Relaxed crystal structures

Ca2Ni5O8 (Immm), relaxed in r2SCAN+U:
{"group": "Immm", "cell": {"a": 6.083, "b": 5.907, "c": 8.7}, "sites": [["Ni", "2a", 0, 0, 0], ["Ca", "2c", 0.5, 0.5, 0], ["Ca", "2d", 0.5, 0, 0.5], ["Ni", "8k", 0.25, 0.25, 0.25], ["O", "8n", 0.2317, 0.2204, 0], ["O", "4i", 0, 0, 0.2426], ["O", "4j", 0.5, 0, 0.2473]]}

Ca2Ni5O8 (Immm), relaxed in PBE+U:
{"group": "Immm", "cell": {"a": 6.2, "b": 5.976, "c": 8.89}, "sites": [["Ni", "2a", 0, 0, 0], ["Ca", "2c", 0.5, 0.5, 0], ["Ca", "2d", 0.5, 0, 0.5], ["Ni", "8k", 0.25, 0.25, 0.25], ["O", "8n", 0.2328, 0.2227, 0], ["O", "4i", 0, 0, 0.2445], ["O", "4j", 0.5, 0, 0.2502]]}

Ni3O4 (Pbam), relaxed in r2SCAN+U:
{"group": "Pbam", "cell": {"a": 9.224, "b": 5.02, "c": 2.847}, "sites": [["Ni", "2a", 0, 0, 0], ["Ni", "4h", 0.2808, 0.9901, 0.5], ["O", "4g", 0.1682, 0.216, 0], ["O", "4h", 0.9177, 0.1937, 0.5]]}

Ni3O4 (Cmmm), relaxed in PBE+U:
{"group": "Cmmm", "cell": {"a": 6.042, "b": 8.348, "c": 2.894}, "sites": [["Ni", "2a", 0, 0, 0], ["Ni", "4f", 0.25, 0.25, 0.5], ["O", "4i", 0, 0.2263, 0], ["O", "4h", 0.2052, 0, 0.5]]}
